Relaxed surfaces of Mo2PtAs (C2/m)

Miller indices refer to the conventional cell with roughly a = 11.9 Å, b = 9.0 Å, c = 5.0 Å, beta = 113.7°. A slab's termination, or an adsorbate's site, needn't be the most stable one. Unless it was free, the lattice is the bulk crystal's, which may come from another functional.

A (110) slab (16 As, 32 Mo and 16 Pt atoms), relaxed in RPBE with the first 38 atoms held:
64
Lattice="7.5151 0 0 -3.4224 9.6481 0 0 0 28.6354" pbc="T T F"
Mo 6.68 1.037 10.804
Pt -0.468 4.095 10.756
Mo 4.969 5.861 10.804
Pt -2.179 8.919 10.756
Pt 4.602 2.802 10.852
Pt 2.891 7.626 10.852
Mo 3.882 0.221 11.361
Mo 2.171 5.045 11.361
As 0.544 2.909 12.635
As -1.167 7.733 12.635
As 4.238 4.336 12.871
As 2.527 9.16 12.871
Pt 2.853 2.182 12.954
Pt 1.142 7.006 12.954
Mo 0.824 0.292 13.327
Mo -0.888 5.116 13.327
Mo 5.686 2.055 13.402
Mo 3.974 6.879 13.402
Mo 3.758 0 14.318
Mo 2.046 4.824 14.318
Mo 0.118 2.769 15.233
Mo -1.593 7.593 15.233
Mo 4.98 4.532 15.308
Mo 3.269 9.356 15.308
Pt 2.951 2.642 15.681
Pt 1.24 7.466 15.681
As 1.566 0.488 15.764
As -0.145 5.312 15.764
As 5.26 1.915 16.001
As 3.548 6.739 16.001
Mo 1.922 4.603 17.274
Mo 0.211 9.427 17.274
Pt 1.202 2.022 17.784
Mo -0.876 3.787 17.832
Pt -0.509 6.846 17.784
Mo -2.587 8.611 17.832
Pt 6.272 0.729 17.879
Pt 4.561 5.553 17.879
As 3.422 3.506 7.356
As -0.642 2.199 7.512
Mo 1.826 1.589 7.726
As -1.773 6.769 8.398
As 1.732 8.089 8.516
Mo 5.473 4.186 8.634
Pt -0.581 9.012 8.596
Mo 3.89 9.524 8.638
Mo 4.757 1.313 8.731
Pt 1.334 4.13 8.8
Mo 3.318 5.846 8.89
Mo 1.974 1.755 10.118
Mo 0.31 6.601 10.234
Mo 2.072 7.872 18.402
Mo 3.83 3.069 18.517
Mo -0.936 8.627 19.746
Pt 4.47 0.694 19.835
Mo 1.047 3.511 19.904
Mo 0.331 0.638 20.002
Mo -1.509 4.949 19.998
Pt 2.962 5.46 20.039
As 0.65 6.383 20.119
As 4.154 7.703 20.238
Mo 3.978 3.235 20.909
As 6.446 2.625 21.124
As 2.382 1.318 21.279

A (110) slab with N added as an adsorbate (16 As, 32 Mo, 1 N and 16 Pt atoms), relaxed in RPBE with the first 33 atoms held:
65
Lattice="7.5151 0 0 -3.4224 9.6481 0 0 0 28.6354" pbc="T T F"
As 3.422 3.506 6.106
As -0.642 2.199 6.262
Mo 1.826 1.589 6.476
As -1.773 6.769 7.148
As 1.732 8.089 7.266
Pt -0.581 9.012 7.346
Mo 5.473 4.186 7.384
Mo 3.89 9.524 7.388
Mo 4.757 1.313 7.481
Pt 1.334 4.13 7.55
Mo 3.318 5.846 7.64
Mo 1.974 1.755 8.868
Mo 0.31 6.601 8.984
Pt -0.468 4.095 9.506
Pt -2.179 8.919 9.506
Mo 6.68 1.037 9.554
Pt 4.602 2.802 9.602
Mo 4.969 5.861 9.554
Pt 2.891 7.626 9.602
Mo 3.882 0.221 10.111
Mo 2.171 5.045 10.111
As 0.544 2.909 11.385
As -1.167 7.733 11.385
As 4.238 4.336 11.621
As 2.527 9.16 11.621
Pt 2.853 2.182 11.704
Pt 1.142 7.006 11.704
Mo 0.824 0.292 12.077
Mo -0.888 5.116 12.077
Mo 5.686 2.055 12.152
Mo 3.974 6.879 12.152
Mo 3.758 0 13.068
Mo 2.046 4.824 13.068
Mo 0.004 2.651 14.029
Mo 4.974 4.451 14.056
Mo -1.73 7.53 14.063
Mo 3.263 9.324 14.055
As 1.605 0.458 14.527
Pt 2.763 2.74 14.507
As -0.124 5.269 14.52
Pt 1.107 7.582 14.549
As 5.049 1.865 14.64
As 3.353 6.64 14.644
Mo 1.774 4.57 16.334
Mo 0.182 9.484 16.305
Pt 6.237 0.899 16.512
Mo -0.993 3.728 16.509
Pt 4.444 5.591 16.505
Mo -2.676 8.611 16.5
Pt -0.514 6.661 16.616
Pt 1.297 1.879 16.691
Mo 2.078 7.913 17.201
Mo 3.782 3.075 17.322
Mo -0.888 8.619 18.482
Pt 4.664 0.701 18.685
Mo -1.557 4.825 18.652
Mo 0.307 0.64 18.784
Mo 1.045 3.469 18.83
Pt 2.941 5.555 18.816
As 0.538 6.431 18.92
As 4.163 7.739 18.936
As 6.352 2.497 19.822
Mo 3.858 3.218 19.753
As 2.522 1.035 20.102
N 2.193 4.077 20.24

A (110) slab with N added as an adsorbate (16 As, 32 Mo, 1 N and 16 Pt atoms), relaxed in RPBE with the first 33 atoms held:
65
Lattice="7.5151 0 0 -3.4224 9.6481 0 0 0 28.6354" pbc="T T F"
As 3.422 3.506 6.106
As -0.642 2.199 6.262
Mo 1.826 1.589 6.476
As -1.773 6.769 7.148
As 1.732 8.089 7.266
Pt -0.581 9.012 7.346
Mo 5.473 4.186 7.384
Mo 3.89 9.524 7.388
Mo 4.757 1.313 7.481
Pt 1.334 4.13 7.55
Mo 3.318 5.846 7.64
Mo 1.974 1.755 8.868
Mo 0.31 6.601 8.984
Pt -0.468 4.095 9.506
Pt -2.179 8.919 9.506
Mo 6.68 1.037 9.554
Pt 4.602 2.802 9.602
Mo 4.969 5.861 9.554
Pt 2.891 7.626 9.602
Mo 3.882 0.221 10.111
Mo 2.171 5.045 10.111
As 0.544 2.909 11.385
As -1.167 7.733 11.385
As 4.238 4.336 11.621
As 2.527 9.16 11.621
Pt 2.853 2.182 11.704
Pt 1.142 7.006 11.704
Mo 0.824 0.292 12.077
Mo -0.888 5.116 12.077
Mo 5.686 2.055 12.152
Mo 3.974 6.879 12.152
Mo 3.758 0 13.068
Mo 2.046 4.824 13.068
Mo -0.021 2.682 14.075
Mo 4.995 4.455 14.065
Mo -1.731 7.519 14.068
Mo 3.261 9.32 14.053
As 1.611 0.445 14.503
Pt 2.771 2.775 14.503
As -0.104 5.297 14.522
As 5.032 1.839 14.632
Pt 1.102 7.59 14.573
As 3.352 6.64 14.654
Mo 0.129 9.451 16.345
Mo 1.807 4.551 16.404
Pt 6.179 0.84 16.512
Mo -0.924 3.766 16.493
Pt 4.448 5.592 16.517
Mo -2.696 8.598 16.505
Pt 1.286 1.81 16.6
Pt -0.502 6.64 16.666
Mo 3.884 3.006 17.236
Mo 2.033 7.88 17.234
Mo -0.908 8.579 18.532
Mo 0.321 0.63 18.718
Pt 4.533 0.653 18.743
Mo 1.191 3.399 18.665
Mo -1.797 5.174 18.838
As 4.113 7.788 18.914
As 6.203 2.647 18.963
Pt 2.819 5.624 18.959
As 0.486 6.365 19.032
Mo 3.706 3.229 19.7
As 2.345 1.147 20.148
N 4.448 4.936 20.25

A (110) slab with N added as an adsorbate (16 As, 32 Mo, 1 N and 16 Pt atoms), relaxed in RPBE with the first 33 atoms held:
65
Lattice="7.5151 0 0 -3.4224 9.6481 0 0 0 28.6354" pbc="T T F"
As 3.422 3.506 6.106
As -0.642 2.199 6.262
Mo 1.826 1.589 6.476
As -1.773 6.769 7.148
As 1.732 8.089 7.266
Pt -0.581 9.012 7.346
Mo 5.473 4.186 7.384
Mo 3.89 9.524 7.388
Mo 4.757 1.313 7.481
Pt 1.334 4.13 7.55
Mo 3.318 5.846 7.64
Mo 1.974 1.755 8.868
Mo 0.31 6.601 8.984
Pt -0.468 4.095 9.506
Pt -2.179 8.919 9.506
Mo 6.68 1.037 9.554
Pt 4.602 2.802 9.602
Mo 4.969 5.861 9.554
Pt 2.891 7.626 9.602
Mo 3.882 0.221 10.111
Mo 2.171 5.045 10.111
As 0.544 2.909 11.385
As -1.167 7.733 11.385
As 4.238 4.336 11.621
As 2.527 9.16 11.621
Pt 2.853 2.182 11.704
Pt 1.142 7.006 11.704
Mo 0.824 0.292 12.077
Mo -0.888 5.116 12.077
Mo 5.686 2.055 12.152
Mo 3.974 6.879 12.152
Mo 3.758 0 13.068
Mo 2.046 4.824 13.068
Mo -0.02 2.673 14.023
Mo 4.991 4.455 14.041
Mo -1.766 7.483 14.085
Mo 3.258 9.308 14.053
As 1.61 0.415 14.522
Pt 2.79 2.778 14.531
As -0.113 5.249 14.549
As 5.044 1.833 14.636
As 3.291 6.638 14.605
Pt 1.069 7.605 14.563
Mo 1.816 4.569 16.401
Pt 4.492 5.67 16.426
Mo 0.158 9.489 16.357
Pt 6.194 0.857 16.508
Pt 1.214 1.857 16.568
Mo -0.994 3.769 16.629
Pt -0.484 6.693 16.645
Mo -2.692 8.599 16.57
Mo 3.741 3.064 17.155
Mo 2.034 7.953 17.263
Mo -0.891 8.581 18.546
Mo 0.289 0.505 18.705
Pt 4.6 0.753 18.734
Mo 1.111 3.48 18.67
Mo -1.608 5.156 18.693
Pt 3.076 5.398 18.728
As 0.703 6.295 18.945
As 4.234 7.595 19.031
As 6.223 2.669 19.279
As 2.392 1.359 19.811
Mo 3.914 3.331 20.244
N 3.977 3.716 21.856

A (110) slab with O added as an adsorbate (16 As, 32 Mo, 1 O and 16 Pt atoms), relaxed in RPBE with the first 33 atoms held:
65
Lattice="7.5151 0 0 -3.4224 9.6481 0 0 0 28.6354" pbc="T T F"
As 3.422 3.506 6.106
As -0.642 2.199 6.262
Mo 1.826 1.589 6.476
As -1.773 6.769 7.148
As 1.732 8.089 7.266
Pt -0.581 9.012 7.346
Mo 5.473 4.186 7.384
Mo 3.89 9.524 7.388
Mo 4.757 1.313 7.481
Pt 1.334 4.13 7.55
Mo 3.318 5.846 7.64
Mo 1.974 1.755 8.868
Mo 0.31 6.601 8.984
Pt -0.468 4.095 9.506
Pt -2.179 8.919 9.506
Mo 6.68 1.037 9.554
Pt 4.602 2.802 9.602
Mo 4.969 5.861 9.554
Pt 2.891 7.626 9.602
Mo 3.882 0.221 10.111
Mo 2.171 5.045 10.111
As 0.544 2.909 11.385
As -1.167 7.733 11.385
As 4.238 4.336 11.621
As 2.527 9.16 11.621
Pt 2.853 2.182 11.704
Pt 1.142 7.006 11.704
Mo 0.824 0.292 12.077
Mo -0.888 5.116 12.077
Mo 5.686 2.055 12.152
Mo 3.974 6.879 12.152
Mo 3.758 0 13.068
Mo 2.046 4.824 13.068
Mo -0.012 2.673 14.018
Mo 4.992 4.457 14.043
Mo -1.77 7.488 14.09
Mo 3.255 9.316 14.051
As 1.608 0.419 14.525
Pt 2.787 2.774 14.532
As -0.113 5.257 14.545
As 5.048 1.839 14.637
As 3.285 6.645 14.599
Pt 1.067 7.614 14.575
Mo 1.81 4.576 16.4
Pt 4.481 5.682 16.421
Mo 0.153 9.49 16.367
Pt 6.193 0.859 16.515
Pt 1.211 1.865 16.58
Mo -1.008 3.765 16.598
Pt -0.486 6.685 16.648
Mo -2.685 8.612 16.587
Mo 3.753 3.08 17.145
Mo 2.035 7.952 17.279
Mo -0.883 8.565 18.546
Mo 0.262 0.524 18.721
Pt 4.591 0.786 18.734
Mo 1.139 3.472 18.683
Mo -1.617 5.103 18.679
Pt 3.081 5.395 18.741
As 0.685 6.281 18.944
As 4.227 7.613 19.03
As 6.215 2.666 19.318
As 2.387 1.349 19.795
Mo 3.873 3.324 20.234
O 3.888 3.714 21.88

A (110) slab (16 As, 32 Mo and 16 Pt atoms), relaxed in RPBE with the first 33 atoms held:
64
Lattice="7.5151 0 0 -3.4224 9.6481 0 0 0 28.6354" pbc="T T F"
As 3.422 3.506 6.106
As -0.642 2.199 6.262
Mo 1.826 1.589 6.476
As -1.773 6.769 7.148
As 1.732 8.089 7.266
Pt -0.581 9.012 7.346
Mo 5.473 4.186 7.384
Mo 3.89 9.524 7.388
Mo 4.757 1.313 7.481
Pt 1.334 4.13 7.55
Mo 3.318 5.846 7.64
Mo 1.974 1.755 8.868
Mo 0.31 6.601 8.984
Pt -0.468 4.095 9.506
Pt -2.179 8.919 9.506
Mo 6.68 1.037 9.554
Pt 4.602 2.802 9.602
Mo 4.969 5.861 9.554
Pt 2.891 7.626 9.602
Mo 3.882 0.221 10.111
Mo 2.171 5.045 10.111
As 0.544 2.909 11.385
As -1.167 7.733 11.385
As 4.238 4.336 11.621
As 2.527 9.16 11.621
Pt 2.853 2.182 11.704
Pt 1.142 7.006 11.704
Mo 0.824 0.292 12.077
Mo -0.888 5.116 12.077
Mo 5.686 2.055 12.152
Mo 3.974 6.879 12.152
Mo 3.758 0 13.068
Mo 2.046 4.824 13.068
Mo -0.052 2.623 14.094
Mo 4.991 4.448 14.051
Mo -1.739 7.518 14.073
Mo 3.259 9.328 14.054
As 1.6 0.449 14.533
Pt 2.731 2.783 14.519
As -0.115 5.252 14.549
Pt 1.102 7.583 14.549
As 4.978 1.848 14.597
As 3.333 6.634 14.615
Mo 0.189 9.497 16.293
Mo 1.799 4.59 16.397
Pt 4.52 5.666 16.446
Pt 6.231 0.978 16.46
Mo -2.677 8.619 16.544
Mo -0.912 3.808 16.629
Pt 1.321 1.858 16.684
Pt -0.45 6.718 16.657
Mo 2.091 8.026 17.225
Mo 3.852 3.153 17.352
Mo -0.892 8.675 18.503
Mo 0.214 0.592 18.74
Pt 4.589 0.765 18.668
Mo 1.177 3.497 18.741
Mo -1.616 5.164 18.723
Pt 2.985 5.573 18.731
As 0.627 6.428 18.98
As 4.225 7.712 19.02
As 6.273 2.744 19.415
Mo 3.735 3.282 19.731
As 2.291 1.288 20.034
